Relaxed point defects in SrHfS3 (Pnma)

Each is one defect in a periodic cell, named by the atoms that it adds and removes. Nearby atoms may have rearranged, and its site needn't be the most stable one. Unless it was free, the lattice is the bulk crystal's, which may come from another functional.

P in place of one S atom (Hf12PS35Sr12, charge -1), loosely relaxed in r2SCAN+rVV10:
60
Lattice="-7.0695 0 6.7022 0 -9.7127 6.7022 7.0695 9.7127 6.7022" pbc="T T T"
S -1.395 0.466 2.062
Sr 0.584 2.42 3.181
Hf 3.534 4.809 3.388
Sr -0.567 -2.442 3.524
S 1.381 -0.503 4.639
S -2.158 -4.406 5.417
S -2.143 -0.475 5.409
S -0.118 -7.294 6.063
S -0.123 2.43 6.063
Sr -4.095 -2.431 6.55
Hf 0.009 -4.865 6.711
Hf -7.059 -0.005 6.707
Hf 0.001 -0.005 6.697
Sr 4.084 2.434 6.832
Sr -2.971 2.424 6.982
S 0.101 -2.441 7.317
S 2.141 -5.278 7.969
S -4.935 0.412 7.977
S 2.136 0.474 7.987
S 2.147 4.398 7.987
S -1.394 -5.351 8.762
S -1.363 0.401 8.753
S 5.675 4.388 8.771
S -1.36 4.46 8.754
S -3.41 -2.46 9.417
S 3.65 -2.406 9.414
S 3.646 7.287 9.422
Sr 0.507 2.429 9.886
Hf 3.528 -0.012 10.038
Hf -3.535 -9.697 10.066
Hf -3.531 -4.852 10.055
Hf -3.539 0.037 10.092
Hf 3.528 4.852 10.053
Sr -0.559 -2.415 10.205
P -3.56 2.426 10.591
S -3.65 -7.288 10.741
S 3.384 2.433 10.682
S -5.691 -4.411 11.326
S 1.386 -4.355 11.342
S 1.387 -0.449 11.347
S 1.388 5.331 11.347
S -2.142 -4.39 12.116
S -2.13 -0.502 12.135
S 4.928 -0.45 12.108
S -2.135 5.349 12.135
S -0.117 2.433 12.774
Sr -4.107 -2.447 13.244
Sr 2.978 -2.41 13.237
Hf 0.004 -4.844 13.396
Hf -0.012 0 13.409
Hf -0.004 4.857 13.408
Sr 4.096 2.423 13.552
S 0.136 -2.411 14.044
S 0.108 7.28 14.045
S 2.141 0.477 14.706
S 2.147 4.375 14.691
S -1.388 0.495 15.472
Sr 0.57 2.437 16.598
Sr -0.572 -2.43 16.912
S 1.382 -0.48 18.035
